Relaxed structures from a DFT study of BOC(CH3)(CHC(CH3)(O)) adsorbed on Ni(111)

They can include metastable forms and reference structures, such as a clean host or a free molecule. Learned potentials proposed many of the starting structures, and made any amorphous part.

A slab (BC5H7Ni64O2, net moment 37.6 μB), relaxed in rev-vdW-DF2 with the first 32 atoms held:
79
Lattice="9.8909 0 0 -4.9455 8.5658 0 0 0 22.5" pbc="T T F"
Ni 0 0 6
Ni 2.473 0 6
Ni 4.946 0 6
Ni 7.418 0 6
Ni -1.236 2.141 6
Ni 1.236 2.141 6
Ni 3.709 2.141 6
Ni 6.182 2.141 6
Ni -2.473 4.283 6
Ni 0 4.283 6
Ni 2.473 4.283 6
Ni 4.946 4.283 6
Ni -3.709 6.424 6
Ni -1.236 6.424 6
Ni 1.236 6.424 6
Ni 3.709 6.424 6
Ni 0 1.428 8.019
Ni 2.473 1.428 8.019
Ni 4.946 1.428 8.019
Ni 7.418 1.428 8.019
Ni -1.236 3.569 8.019
Ni 1.236 3.569 8.019
Ni 3.709 3.569 8.019
Ni 6.182 3.569 8.019
Ni -2.473 5.71 8.019
Ni 0 5.71 8.019
Ni 2.473 5.71 8.019
Ni 4.946 5.71 8.019
Ni -3.709 7.852 8.019
Ni -1.236 7.852 8.019
Ni 1.236 7.852 8.019
Ni 3.709 7.852 8.019
Ni 1.25 0.709 10.029
Ni 3.72 0.712 10.035
Ni 6.176 0.698 10.049
Ni 0.007 2.834 9.992
Ni 4.945 2.85 10.02
Ni 2.469 2.864 10.039
Ni 7.428 2.855 10.021
Ni -1.235 5.026 10.047
Ni 1.248 5.015 10.034
Ni 3.698 4.986 10.043
Ni 6.183 4.993 10.027
Ni 2.491 7.143 10.011
Ni 4.963 7.133 10.021
Ni 8.644 0.696 10.053
Ni -2.442 7.13 10.062
Ni 0.002 7.136 10.062
Ni 2.457 0.005 12.023
Ni 1.233 2.122 12.032
Ni 8.656 2.133 12.013
Ni 3.696 2.167 12.018
Ni 6.18 2.17 11.999
Ni -0.03 4.218 11.958
Ni 4.941 4.271 12.031
Ni 7.411 4.274 12.017
Ni -3.686 6.408 12.022
Ni 1.334 6.43 12.039
Ni 3.791 6.397 12.001
Ni -4.917 8.556 12.022
Ni 4.896 0.039 12.12
Ni 7.464 0.012 12.095
Ni 2.451 4.266 12.175
Ni -1.194 6.384 12.299
B 1.037 4.974 13.373
O 1.702 7.706 13.656
C 0.551 8.318 14.006
C -0.678 7.53 14.072
C -0.78 6.101 14.258
H -1.542 8.09 14.448
H 6.424 1.622 14.547
O 0.425 5.367 14.526
H -2.079 4.482 14.825
C 5.634 0.947 14.914
H -2.838 6.097 14.907
H 4.691 1.507 14.987
C -1.907 5.539 15.078
H 5.921 0.597 15.922
H -1.637 5.596 16.148

A slab (BC5H7Ni64O2, net moment 37.7 μB), relaxed in rev-vdW-DF2 with the first 32 atoms held:
79
Lattice="9.8909 0 0 -4.9455 8.5658 0 0 0 22.5" pbc="T T F"
Ni 0 0 6
Ni 2.473 0 6
Ni 4.946 0 6
Ni 7.418 0 6
Ni -1.236 2.141 6
Ni 1.236 2.141 6
Ni 3.709 2.141 6
Ni 6.182 2.141 6
Ni -2.473 4.283 6
Ni 0 4.283 6
Ni 2.473 4.283 6
Ni 4.946 4.283 6
Ni -3.709 6.424 6
Ni -1.236 6.424 6
Ni 1.236 6.424 6
Ni 3.709 6.424 6
Ni 0 1.428 8.019
Ni 2.473 1.428 8.019
Ni 4.946 1.428 8.019
Ni 7.418 1.428 8.019
Ni -1.236 3.569 8.019
Ni 1.236 3.569 8.019
Ni 3.709 3.569 8.019
Ni 6.182 3.569 8.019
Ni -2.473 5.71 8.019
Ni 0 5.71 8.019
Ni 2.473 5.71 8.019
Ni 4.946 5.71 8.019
Ni -3.709 7.852 8.019
Ni -1.236 7.852 8.019
Ni 1.236 7.852 8.019
Ni 3.709 7.852 8.019
Ni 3.689 0.71 10.011
Ni 6.207 0.714 10.02
Ni -0.008 2.844 10.024
Ni 2.472 2.845 10.014
Ni 4.961 2.849 10.017
Ni 7.43 2.862 10.027
Ni 1.235 4.977 9.995
Ni 3.716 4.991 10.02
Ni -0.005 7.136 10.012
Ni 2.485 7.148 10.017
Ni 4.963 7.132 10.039
Ni 1.24 0.694 10.067
Ni 8.668 0.687 10.091
Ni -1.229 5.026 10.056
Ni 6.197 5.022 10.061
Ni -2.458 7.147 10.084
Ni 4.966 0.072 11.962
Ni 8.647 2.126 12.033
Ni 1.224 2.174 12.001
Ni 3.727 2.183 11.996
Ni 6.208 2.168 12.03
Ni -2.445 4.285 12.027
Ni 0.003 4.279 12.014
Ni 2.476 4.264 12.014
Ni 4.955 4.266 12.018
Ni 1.278 6.365 11.963
Ni 3.687 6.378 12.001
Ni 6.188 6.388 12.114
Ni 4.904 8.523 12.109
Ni 2.534 0.084 12.166
Ni -1.177 6.463 12.23
Ni 2.417 8.524 12.199
B 0.989 7.66 13.373
O -4.138 7.48 13.719
C -1.067 6.963 14.148
C -1.833 8.223 14.099
C -3.252 8.413 14.101
H 3.665 0.512 14.507
O 0.323 7.311 14.503
H 0.128 1.266 14.57
C 1.125 0.974 14.93
H 1.787 1.851 14.929
H -0.927 4.947 14.912
H -2.585 5.612 14.867
C -1.531 5.852 15.059
H 1.024 0.616 15.97
H -1.421 6.183 16.109

A slab (BC5H7Ni64O2, net moment 37.8 μB), relaxed in rev-vdW-DF2 with the first 32 atoms held:
79
Lattice="9.8909 0 0 -4.9455 8.5658 0 0 0 22.5" pbc="T T F"
Ni 0 0 6
Ni 2.473 0 6
Ni 4.946 0 6
Ni 7.418 0 6
Ni -1.236 2.141 6
Ni 1.236 2.141 6
Ni 3.709 2.141 6
Ni 6.182 2.141 6
Ni -2.473 4.283 6
Ni 0 4.283 6
Ni 2.473 4.283 6
Ni 4.946 4.283 6
Ni -3.709 6.424 6
Ni -1.236 6.424 6
Ni 1.236 6.424 6
Ni 3.709 6.424 6
Ni 0 1.428 8.019
Ni 2.473 1.428 8.019
Ni 4.946 1.428 8.019
Ni 7.418 1.428 8.019
Ni -1.236 3.569 8.019
Ni 1.236 3.569 8.019
Ni 3.709 3.569 8.019
Ni 6.182 3.569 8.019
Ni -2.473 5.71 8.019
Ni 0 5.71 8.019
Ni 2.473 5.71 8.019
Ni 4.946 5.71 8.019
Ni -3.709 7.852 8.019
Ni -1.236 7.852 8.019
Ni 1.236 7.852 8.019
Ni 3.709 7.852 8.019
Ni 1.241 0.696 10.045
Ni 3.691 0.711 9.997
Ni 6.209 0.714 10.01
Ni -0.005 2.844 10.024
Ni 2.474 2.849 10.016
Ni 4.958 2.847 10.02
Ni 7.431 2.855 10.027
Ni 1.238 4.986 10.007
Ni 3.716 4.996 10.02
Ni -0.011 7.126 10.033
Ni 2.48 7.148 10.022
Ni 4.958 7.143 10.041
Ni 8.673 0.688 10.094
Ni -1.227 5.017 10.066
Ni 6.19 5.014 10.053
Ni -2.455 7.127 10.076
Ni 4.949 0.076 11.944
Ni 8.652 2.13 12.038
Ni 1.243 2.156 12.001
Ni 3.713 2.154 12.004
Ni 6.197 2.16 12.032
Ni 0.024 4.255 12.007
Ni 2.48 4.267 12.016
Ni 4.938 4.253 12.019
Ni 7.43 4.261 12.017
Ni 1.279 6.393 12.001
Ni 3.683 6.389 12.006
Ni -0.005 0.009 12.143
Ni 2.549 0.015 12.09
Ni 6.134 6.373 12.076
Ni 2.427 8.547 12.178
Ni -1.169 6.393 12.294
B 0.993 7.78 13.366
O -3.999 7.663 13.619
C -2.702 7.998 13.965
C -1.922 6.757 14.184
H -2.559 5.892 14.412
C -0.564 6.532 14.444
H 1.793 1.444 14.621
O 0.369 7.587 14.575
H 0.914 4.999 14.746
C 2.388 0.576 14.942
H -0.777 4.445 14.943
H 3.44 0.876 15.035
C -0.084 5.28 15.111
H 2.024 0.245 15.933
H -0.004 5.472 16.197

A slab (BC5H7Ni64O2, net moment 37.6 μB), relaxed in rev-vdW-DF2 with the first 32 atoms held:
79
Lattice="9.8909 0 0 -4.9455 8.5658 0 0 0 22.5" pbc="T T F"
Ni 0 0 6
Ni 2.473 0 6
Ni 4.946 0 6
Ni 7.418 0 6
Ni -1.236 2.141 6
Ni 1.236 2.141 6
Ni 3.709 2.141 6
Ni 6.182 2.141 6
Ni -2.473 4.283 6
Ni 0 4.283 6
Ni 2.473 4.283 6
Ni 4.946 4.283 6
Ni -3.709 6.424 6
Ni -1.236 6.424 6
Ni 1.236 6.424 6
Ni 3.709 6.424 6
Ni 0 1.428 8.019
Ni 2.473 1.428 8.019
Ni 4.946 1.428 8.019
Ni 7.418 1.428 8.019
Ni -1.236 3.569 8.019
Ni 1.236 3.569 8.019
Ni 3.709 3.569 8.019
Ni 6.182 3.569 8.019
Ni -2.473 5.71 8.019
Ni 0 5.71 8.019
Ni 2.473 5.71 8.019
Ni 4.946 5.71 8.019
Ni -3.709 7.852 8.019
Ni -1.236 7.852 8.019
Ni 1.236 7.852 8.019
Ni 3.709 7.852 8.019
Ni 1.25 0.704 10.029
Ni 3.71 0.71 10.026
Ni 6.185 0.709 10.022
Ni 8.661 0.712 10.02
Ni 0.008 2.834 9.995
Ni 2.474 2.866 10.046
Ni 4.95 2.857 10.024
Ni -1.248 5.003 10.046
Ni 1.24 4.994 10.004
Ni 3.704 4.994 10.04
Ni -0.02 7.126 10.038
Ni 2.495 7.142 9.995
Ni 7.424 2.88 10.059
Ni 6.196 4.995 10.069
Ni -2.465 7.111 10.09
Ni 4.968 7.122 10.053
Ni -0.003 0.023 12.017
Ni 2.495 0.006 12.026
Ni 4.947 0.012 12.018
Ni 7.423 0.016 12.017
Ni 1.247 2.119 12.027
Ni 3.701 2.145 12.028
Ni 6.176 2.128 12.013
Ni 8.657 2.121 12.014
Ni -0.004 4.218 11.953
Ni 4.906 4.258 12.004
Ni 3.7 6.444 12.017
Ni 1.273 6.483 11.971
Ni -3.727 6.458 12.134
Ni -2.461 4.279 12.214
Ni 2.438 4.301 12.155
Ni -1.15 6.39 12.243
B 1.069 5.112 13.351
O 5.997 5.998 13.988
C -1.838 4.763 14.134
C -0.922 5.919 14.175
C 6.624 4.883 14.254
H -1.4 3.833 14.515
O 0.424 5.435 14.499
H 4.823 3.761 14.657
H -2.229 7.489 14.883
H -0.485 7.906 14.88
H 6.34 2.86 14.998
C 5.855 3.845 15.031
C -1.217 7.106 15.059
H 5.804 4.18 16.082
H -1.129 6.788 16.116

A slab (BC5H7Ni64O2, net moment 37.9 μB), relaxed in rev-vdW-DF2 with the first 32 atoms held:
79
Lattice="9.8909 0 0 -4.9455 8.5658 0 0 0 22.5" pbc="T T F"
Ni 0 0 6
Ni 2.473 0 6
Ni 4.946 0 6
Ni 7.418 0 6
Ni -1.236 2.141 6
Ni 1.236 2.141 6
Ni 3.709 2.141 6
Ni 6.182 2.141 6
Ni -2.473 4.283 6
Ni 0 4.283 6
Ni 2.473 4.283 6
Ni 4.946 4.283 6
Ni -3.709 6.424 6
Ni -1.236 6.424 6
Ni 1.236 6.424 6
Ni 3.709 6.424 6
Ni 0 1.428 8.019
Ni 2.473 1.428 8.019
Ni 4.946 1.428 8.019
Ni 7.418 1.428 8.019
Ni -1.236 3.569 8.019
Ni 1.236 3.569 8.019
Ni 3.709 3.569 8.019
Ni 6.182 3.569 8.019
Ni -2.473 5.71 8.019
Ni 0 5.71 8.019
Ni 2.473 5.71 8.019
Ni 4.946 5.71 8.019
Ni -3.709 7.852 8.019
Ni -1.236 7.852 8.019
Ni 1.236 7.852 8.019
Ni 3.709 7.852 8.019
Ni 1.237 0.713 10.02
Ni 3.718 0.713 10.028
Ni 6.195 0.707 10.046
Ni 4.946 2.846 10.013
Ni 0.006 2.852 10.017
Ni 2.476 2.869 10.049
Ni 7.417 2.853 10.028
Ni -1.231 4.999 10.017
Ni 3.702 4.99 10.038
Ni 6.188 5.002 10.008
Ni -2.467 7.143 10.023
Ni 2.473 7.133 10.048
Ni 4.934 7.124 10.04
Ni 8.641 0.698 10.056
Ni 1.25 4.999 10.05
Ni 0.025 7.127 10.056
Ni 0.025 0.003 12.019
Ni 2.472 0.005 12.022
Ni 4.914 0.018 12.016
Ni 1.22 2.121 12.014
Ni -1.231 2.155 12.013
Ni 6.184 2.165 12.032
Ni -2.469 4.292 12.022
Ni -0.041 4.278 11.994
Ni 4.996 4.272 12.01
Ni -3.694 6.421 12.018
Ni -1.256 6.424 12.014
Ni 3.749 6.427 12.046
Ni 7.422 0.034 12.13
Ni 3.713 2.135 12.082
Ni 2.419 4.264 12.199
Ni 1.224 6.423 12.151
B 3.894 3.519 13.423
C 2.431 5.965 13.858
H 3.492 6.337 13.928
O 1.945 8.286 13.939
C 1.492 7.062 14.132
C 2.33 4.542 14.187
H 0.214 4.154 14.521
O 3.595 3.98 14.668
H 1.308 2.8 14.881
C 1.199 3.892 14.934
H -0.325 6.095 14.872
H -0.293 7.878 14.957
C 0.31 6.966 15.064
H 1.239 4.192 15.997
H 0.676 6.912 16.106
